Relaxed structures from a DFT study of Te on W's site at the top of the slip by 1/2[11-1] on (112) in W (Im-3m)

They can include metastable forms and reference structures, such as a clean host or a free molecule. Learned potentials proposed many of the starting structures, and made any amorphous part.

A guest at one site (TeW101), relaxed in r2SCAN with the slip held:
102
Lattice="0 -8.9631 0 8.2331 4.4815 0 0.6495 -2.2408 22.1807" pbc="T T T"
W 0.915 -6.722 0.546
W 3.658 -6.722 0.547
W 0.915 -2.24 0.545
W 3.659 -2.241 0.546
W 6.403 -2.241 0.545
W 6.404 2.242 0.546
W 1.827 -4.481 1.84
W 4.575 -4.482 1.841
W 7.319 -4.482 1.84
W 1.831 0 1.841
W 4.575 0.001 1.838
W 7.317 0 1.839
W 2.745 -6.724 3.132
W 2.745 -2.239 3.132
W 5.488 -2.239 3.133
W 8.232 -2.241 3.131
W 5.489 2.239 3.133
W 8.232 2.241 3.131
W 0.917 -8.963 4.426
W 0.914 -4.482 4.426
W 3.655 -4.482 4.422
W 6.406 -4.482 4.432
W 3.659 0.001 4.428
W 6.404 0 4.427
W 1.828 -6.722 5.721
W 4.576 -6.723 5.72
W 1.827 -2.241 5.721
W 4.575 -2.24 5.718
W 7.318 -2.244 5.71
W 7.319 2.243 5.71
W 2.748 -4.482 6.991
W 5.465 -4.481 6.986
W 8.21 -4.481 7
W 2.758 -0.001 7.001
W 5.511 0 7
W 8.24 0 6.998
W 0.907 -6.711 8.3
W 3.676 -6.715 8.3
W 0.903 -2.252 8.3
W 3.673 -2.248 8.298
W 6.397 -2.25 8.3
W 6.398 2.25 8.3
Te 1.85 -8.964 9.609
W 1.836 -4.482 9.563
W 4.537 -4.48 9.585
W 7.163 -4.481 9.588
W 4.718 0 9.589
W 7.339 0 9.598
W 1.53 -6.672 11.114
W 4.335 -6.683 11.113
W 1.534 -2.296 11.113
W 4.335 -2.276 11.113
W 7.056 -2.223 11.105
W 7.061 2.224 11.106
W 2.482 -8.963 12.368
W 2.484 -4.482 12.392
W 5.23 -4.481 12.39
W 7.948 -4.483 12.418
W 5.217 0.001 12.369
W 7.98 0 12.403
W 0.65 -6.721 13.691
W 3.396 -6.719 13.688
W 6.135 -6.728 13.695
W 0.65 -2.241 13.692
W 3.397 -2.244 13.689
W 6.135 -2.236 13.695
W 1.566 -8.963 14.961
W 1.567 -4.481 14.968
W 4.311 -4.482 14.97
W 7.054 -4.481 14.97
W 4.302 -0.001 14.955
W 7.053 0 14.965
W 2.479 -6.723 16.26
W 5.223 -6.724 16.262
W 2.479 -2.241 16.26
W 5.223 -2.239 16.262
W 7.968 -2.24 16.264
W 7.968 2.24 16.264
W 0.65 -8.963 17.554
W 3.394 -8.963 17.552
W 0.649 -4.481 17.555
W 3.394 -4.481 17.554
W 6.14 -4.482 17.555
W 6.137 0 17.552
W 1.564 -6.722 18.848
W 4.308 -6.723 18.848
W 7.053 -6.722 18.849
W 1.564 -2.24 18.847
W 4.309 -2.24 18.848
W 7.053 -2.241 18.849
W 2.48 -8.963 20.14
W 2.479 -4.482 20.141
W 5.223 -4.482 20.14
W 7.968 -4.482 20.141
W 5.224 0.001 20.14
W 7.967 0 20.139
W 0.65 -6.723 21.434
W 3.394 -6.722 21.434
W 6.137 -6.723 21.434
W 0.651 -2.24 21.435
W 3.394 -2.24 21.434
W 6.138 -2.241 21.434

A guest at one site (TeW101), relaxed in r2SCAN with the slip held:
102
Lattice="0 -8.9631 0 8.2331 4.4815 0 0.6495 -2.2408 22.1807" pbc="T T T"
W 0.916 -6.723 0.546
W 3.66 -6.722 0.542
W 0.914 -2.24 0.544
W 3.66 -2.241 0.545
W 6.401 -2.241 0.544
W 6.404 2.241 0.545
W 1.831 -4.482 1.838
W 4.572 -4.484 1.836
W 7.319 -4.482 1.834
W 1.831 0 1.838
W 4.572 0.002 1.837
W 7.32 0.001 1.834
W 2.741 -6.722 3.137
W 2.743 -2.241 3.126
W 5.493 -2.24 3.136
W 8.231 -2.24 3.123
W 5.49 2.241 3.132
W 8.234 2.241 3.129
W 0.915 -8.966 4.423
W 0.914 -4.479 4.423
W 3.663 -4.478 4.417
W 6.399 -4.481 4.414
W 3.664 -0.003 4.417
W 6.399 0 4.413
W 1.836 -6.723 5.705
W 4.581 -6.722 5.714
W 1.841 -2.24 5.708
W 4.558 -2.24 5.713
W 7.309 -2.242 5.706
W 7.319 2.241 5.712
W 2.756 -4.478 6.998
W 5.491 -4.476 6.991
W 8.218 -4.515 6.978
W 2.758 -0.004 6.997
W 5.492 -0.005 6.992
W 8.218 0.034 6.978
W 3.739 -6.723 8.297
W 0.92 -2.239 8.292
W 3.668 -2.243 8.295
W 6.335 -2.24 8.296
W 6.398 2.241 8.299
Te 0.894 -6.722 8.395
W 1.861 -9.036 9.615
W 4.573 -4.48 9.602
W 7.29 -4.509 9.594
W 1.85 -4.41 9.614
W 4.575 -0.005 9.601
W 7.295 0.033 9.594
W 1.616 -6.721 11.12
W 4.308 -6.725 11.119
W 1.561 -2.243 11.122
W 4.3 -2.24 11.093
W 7.001 -2.236 11.131
W 7.066 2.24 11.099
W 2.477 -8.96 12.395
W 2.48 -4.487 12.395
W 5.224 -4.486 12.391
W 7.969 -4.476 12.39
W 5.223 0.005 12.393
W 7.967 -0.004 12.392
W 0.651 -6.722 13.677
W 3.397 -6.723 13.691
W 6.141 -6.722 13.692
W 0.648 -2.241 13.696
W 3.391 -2.241 13.689
W 6.135 -2.241 13.682
W 1.564 -8.96 14.971
W 1.564 -4.484 14.972
W 4.309 -4.481 14.971
W 7.053 -4.48 14.968
W 4.308 0 14.97
W 7.053 -0.002 14.97
W 2.477 -6.721 16.259
W 5.226 -6.722 16.261
W 2.48 -2.24 16.259
W 5.223 -2.242 16.261
W 7.966 -2.241 16.26
W 7.969 2.241 16.262
W 0.649 -8.963 17.555
W 3.395 -8.963 17.555
W 0.649 -4.481 17.555
W 3.394 -4.482 17.555
W 6.139 -4.482 17.555
W 6.138 0.001 17.555
W 1.565 -6.723 18.846
W 4.308 -6.722 18.847
W 7.052 -6.722 18.847
W 1.565 -2.241 18.846
W 4.309 -2.241 18.846
W 7.053 -2.241 18.847
W 2.478 -8.963 20.139
W 2.479 -4.481 20.141
W 5.223 -4.482 20.14
W 7.97 -4.481 20.141
W 5.223 0 20.141
W 7.968 0 20.139
W 0.649 -6.723 21.433
W 3.393 -6.722 21.431
W 6.14 -6.721 21.431
W 0.65 -2.24 21.432
W 3.394 -2.242 21.431
W 6.138 -2.241 21.431

A guest at one site (TeW101), relaxed in r2SCAN with the slip held:
102
Lattice="0 -8.9631 0 8.2331 4.4815 0 0.6495 -2.2408 22.1807" pbc="T T T"
W 0.916 -6.722 0.541
W 3.661 -6.722 0.544
W 0.915 -2.241 0.541
W 3.661 -2.241 0.543
W 6.401 -2.239 0.543
W 6.401 2.239 0.543
W 1.83 -4.481 1.836
W 4.574 -4.482 1.834
W 7.323 -4.482 1.842
W 1.825 0 1.825
W 4.572 0 1.841
W 7.32 0 1.839
W 2.743 -6.717 3.126
W 2.744 -2.246 3.126
W 5.496 -2.248 3.123
W 8.227 -2.242 3.119
W 5.496 2.247 3.123
W 8.227 2.243 3.119
W 0.902 -8.964 4.417
W 0.912 -4.481 4.426
W 3.668 -4.482 4.42
W 6.388 -4.481 4.426
W 3.676 0 4.369
W 6.409 0 4.423
W 1.812 -6.678 5.693
W 4.587 -6.713 5.719
W 1.815 -2.284 5.693
W 4.587 -2.251 5.717
W 7.322 -2.24 5.716
W 7.321 2.24 5.716
W 2.748 -4.481 7.012
W 5.496 -4.481 7.002
W 8.181 -4.482 6.994
Te 2.745 0 7.022
W 5.535 0 7.006
W 8.227 -0.001 6.999
W 0.9 -6.698 8.309
W 3.679 -6.677 8.336
W 0.894 -2.266 8.309
W 3.68 -2.286 8.339
W 6.401 -2.232 8.31
W 6.401 2.232 8.312
W 1.8 -8.963 9.623
W 1.802 -4.483 9.612
W 4.601 -4.482 9.589
W 7.324 -4.478 9.595
W 4.588 -0.002 9.637
W 7.328 0 9.601
W 1.57 -6.724 11.111
W 4.304 -6.707 11.112
W 4.302 -2.258 11.114
W 1.578 -2.24 11.109
W 7.05 -2.25 11.107
W 7.049 2.253 11.105
W 2.482 -8.963 12.387
W 2.471 -4.482 12.402
W 5.22 -4.482 12.395
W 7.967 -4.482 12.386
W 5.226 0.001 12.368
W 7.974 0.001 12.385
W 0.647 -6.725 13.689
W 3.395 -6.725 13.691
W 6.139 -6.723 13.688
W 0.647 -2.239 13.687
W 3.397 -2.237 13.691
W 6.138 -2.24 13.688
W 1.563 -8.963 14.969
W 1.566 -4.481 14.969
W 4.31 -4.482 14.971
W 7.053 -4.482 14.969
W 4.309 0 14.97
W 7.051 0.001 14.964
W 2.478 -6.722 16.261
W 5.224 -6.723 16.259
W 2.477 -2.241 16.261
W 5.225 -2.24 16.261
W 7.968 -2.24 16.261
W 7.969 2.24 16.261
W 0.649 -8.963 17.553
W 3.394 -8.962 17.551
W 0.648 -4.482 17.552
W 3.393 -4.482 17.553
W 6.139 -4.482 17.553
W 6.14 0 17.553
W 1.565 -6.723 18.846
W 4.309 -6.723 18.845
W 7.052 -6.722 18.845
W 1.566 -2.24 18.846
W 4.308 -2.24 18.843
W 7.052 -2.241 18.847
W 2.479 -8.964 20.139
W 2.479 -4.481 20.138
W 5.223 -4.482 20.137
W 7.969 -4.483 20.139
W 5.222 0.001 20.137
W 7.969 0.001 20.137
W 0.649 -6.722 21.431
W 3.393 -6.722 21.432
W 6.139 -6.722 21.432
W 0.647 -2.241 21.431
W 3.396 -2.241 21.434
W 6.14 -2.241 21.427

A guest at one site (TeW101), relaxed in r2SCAN with the slip held:
102
Lattice="0 -8.9631 0 8.2331 4.4815 0 0.6495 -2.2408 22.1807" pbc="T T T"
W 3.707 -6.723 0.548
W 0.914 -2.241 0.547
W 3.671 -2.241 0.545
W 6.355 -2.24 0.547
W 6.392 2.241 0.55
Te 0.916 -6.722 0.552
W 4.57 -4.483 1.849
W 4.57 0.001 1.849
W 7.303 -4.492 1.852
W 1.848 -4.436 1.865
W 1.849 -0.046 1.864
W 7.304 0.012 1.853
W 2.746 -2.24 3.139
W 5.481 -2.241 3.142
W 5.505 2.241 3.139
W 8.225 2.24 3.146
W 2.758 -6.722 3.157
W 8.218 -2.24 3.186
W 0.915 -8.968 4.437
W 0.917 -4.476 4.437
W 3.664 -4.483 4.442
W 6.397 -4.487 4.44
W 3.664 0.001 4.443
W 6.398 0.005 4.44
W 1.833 -6.723 5.738
W 4.57 -6.723 5.722
W 1.831 -2.241 5.726
W 4.573 -2.24 5.724
W 7.318 -2.241 5.725
W 7.319 2.241 5.73
W 2.744 -4.482 7.009
W 5.49 -4.48 7.007
W 8.232 -4.481 7.006
W 2.744 -0.001 7.01
W 5.49 -0.001 7.008
W 8.232 -0.001 7.007
W 0.912 -6.722 8.302
W 3.663 -6.722 8.305
W 0.915 -2.241 8.305
W 3.659 -2.242 8.307
W 6.403 -2.241 8.311
W 6.403 2.24 8.303
W 1.83 -8.962 9.591
W 1.829 -4.481 9.593
W 4.573 -4.483 9.594
W 7.318 -4.482 9.594
W 4.575 -0.001 9.595
W 7.318 0.002 9.595
W 1.563 -6.721 11.098
W 4.306 -6.722 11.098
W 1.567 -2.24 11.097
W 4.311 -2.242 11.097
W 7.052 -2.241 11.099
W 7.053 2.24 11.097
W 2.479 -8.963 12.382
W 2.479 -4.481 12.386
W 5.223 -4.482 12.386
W 7.969 -4.482 12.386
W 5.222 0 12.386
W 7.969 0.001 12.387
W 0.65 -6.723 13.684
W 3.393 -6.722 13.683
W 6.139 -6.721 13.682
W 0.649 -2.24 13.682
W 3.394 -2.242 13.682
W 6.139 -2.241 13.682
W 1.568 -8.963 14.963
W 1.562 -4.481 14.963
W 4.31 -4.481 14.964
W 7.052 -4.481 14.963
W 4.31 0 14.957
W 7.051 0 14.962
W 2.48 -6.722 16.257
W 5.222 -6.723 16.255
W 2.48 -2.241 16.255
W 5.222 -2.24 16.256
W 7.969 -2.241 16.253
W 7.969 2.241 16.253
W 0.646 -8.963 17.537
W 3.392 -4.481 17.546
W 3.393 -8.963 17.551
W 0.649 -4.481 17.551
W 6.141 -4.482 17.553
W 6.141 0 17.552
W 1.564 -6.717 18.84
W 4.315 -6.717 18.835
W 7.048 -6.721 18.833
W 1.563 -2.246 18.84
W 4.315 -2.246 18.835
W 7.048 -2.241 18.832
W 2.494 -8.963 20.091
W 2.489 -4.482 20.13
W 5.208 -4.482 20.136
W 7.953 -4.481 20.118
W 5.231 0 20.134
W 7.967 0 20.139
W 0.632 -6.68 21.411
W 3.408 -6.711 21.424
W 6.141 -6.721 21.426
W 0.632 -2.283 21.411
W 3.409 -2.252 21.424
W 6.141 -2.242 21.426

A guest at one site (TeW101), relaxed in r2SCAN with the slip held:
102
Lattice="0 -8.9631 0 8.2331 4.4815 0 0.6495 -2.2408 22.1807" pbc="T T T"
W 0.933 -6.766 0.571
W 3.656 -6.72 0.556
W 6.388 -2.251 0.558
W 0.933 -2.198 0.571
W 3.656 -2.243 0.556
W 6.389 2.252 0.559
W 4.591 -4.481 1.845
W 1.831 0 1.844
W 4.566 0 1.848
W 1.844 -4.482 1.864
W 7.309 -4.482 1.852
W 7.303 0 1.891
W 2.749 -6.721 3.149
W 2.75 -2.242 3.149
W 5.483 -2.247 3.147
W 8.233 -2.246 3.143
W 5.483 2.246 3.148
W 8.234 2.247 3.143
W 0.916 -8.963 4.431
W 0.918 -4.481 4.445
W 3.655 -4.481 4.428
W 6.404 -4.482 4.436
W 3.657 0 4.43
W 6.405 0 4.431
W 1.829 -6.723 5.73
W 4.575 -6.724 5.727
W 1.829 -2.241 5.73
W 4.575 -2.239 5.727
W 7.317 -2.241 5.726
W 7.317 2.241 5.727
W 2.747 -4.482 7.005
W 5.488 -4.482 7.004
W 8.235 -4.482 7.006
W 2.746 0 7.007
W 5.488 0.001 7.011
W 8.229 0 7.005
W 0.915 -6.722 8.303
W 3.658 -6.721 8.308
W 0.916 -2.242 8.304
W 3.66 -2.242 8.306
W 6.404 -2.241 8.306
W 6.403 2.242 8.307
W 1.831 -8.965 9.59
W 1.826 -4.482 9.592
W 4.573 -4.48 9.592
W 7.319 -4.481 9.59
W 4.576 -0.001 9.591
W 7.319 0.001 9.595
W 1.564 -6.723 11.093
W 4.307 -6.721 11.097
W 1.563 -2.241 11.098
W 4.31 -2.243 11.096
W 7.056 -2.24 11.097
W 7.052 2.243 11.098
W 2.479 -8.965 12.382
W 2.479 -4.481 12.383
W 5.223 -4.48 12.383
W 7.967 -4.48 12.384
W 5.225 -0.001 12.381
W 7.968 0 12.385
W 0.654 -6.722 13.683
W 3.395 -6.723 13.678
W 6.137 -6.723 13.682
W 0.648 -2.24 13.683
W 3.394 -2.24 13.684
W 6.136 -2.24 13.683
W 1.565 -8.963 14.961
W 1.565 -4.482 14.962
W 4.307 -4.483 14.961
W 7.053 -4.481 14.959
W 4.308 0.001 14.961
W 7.053 0 14.959
W 7.964 -2.241 16.244
W 2.478 -6.722 16.257
W 5.226 -6.722 16.258
W 2.479 -2.241 16.252
W 5.227 -2.241 16.261
W 7.967 2.241 16.257
W 0.648 -8.969 17.545
W 3.4 -8.968 17.541
W 0.649 -4.476 17.545
W 3.4 -4.475 17.542
W 6.133 -4.481 17.539
W 6.134 -0.001 17.539
W 1.58 -6.723 18.798
W 4.317 -6.723 18.84
W 7.052 -6.723 18.844
W 1.573 -2.24 18.837
W 4.292 -2.241 18.843
W 7.039 -2.24 18.824
W 2.494 -8.975 20.13
W 2.494 -4.471 20.13
W 5.227 -4.479 20.132
W 7.95 -4.524 20.117
W 5.227 -0.002 20.132
W 7.95 0.044 20.117
Te 0.649 -6.722 21.434
W 3.442 -6.723 21.434
W 6.126 -6.722 21.437
W 0.649 -2.241 21.434
W 3.406 -2.241 21.432
W 6.09 -2.24 21.435
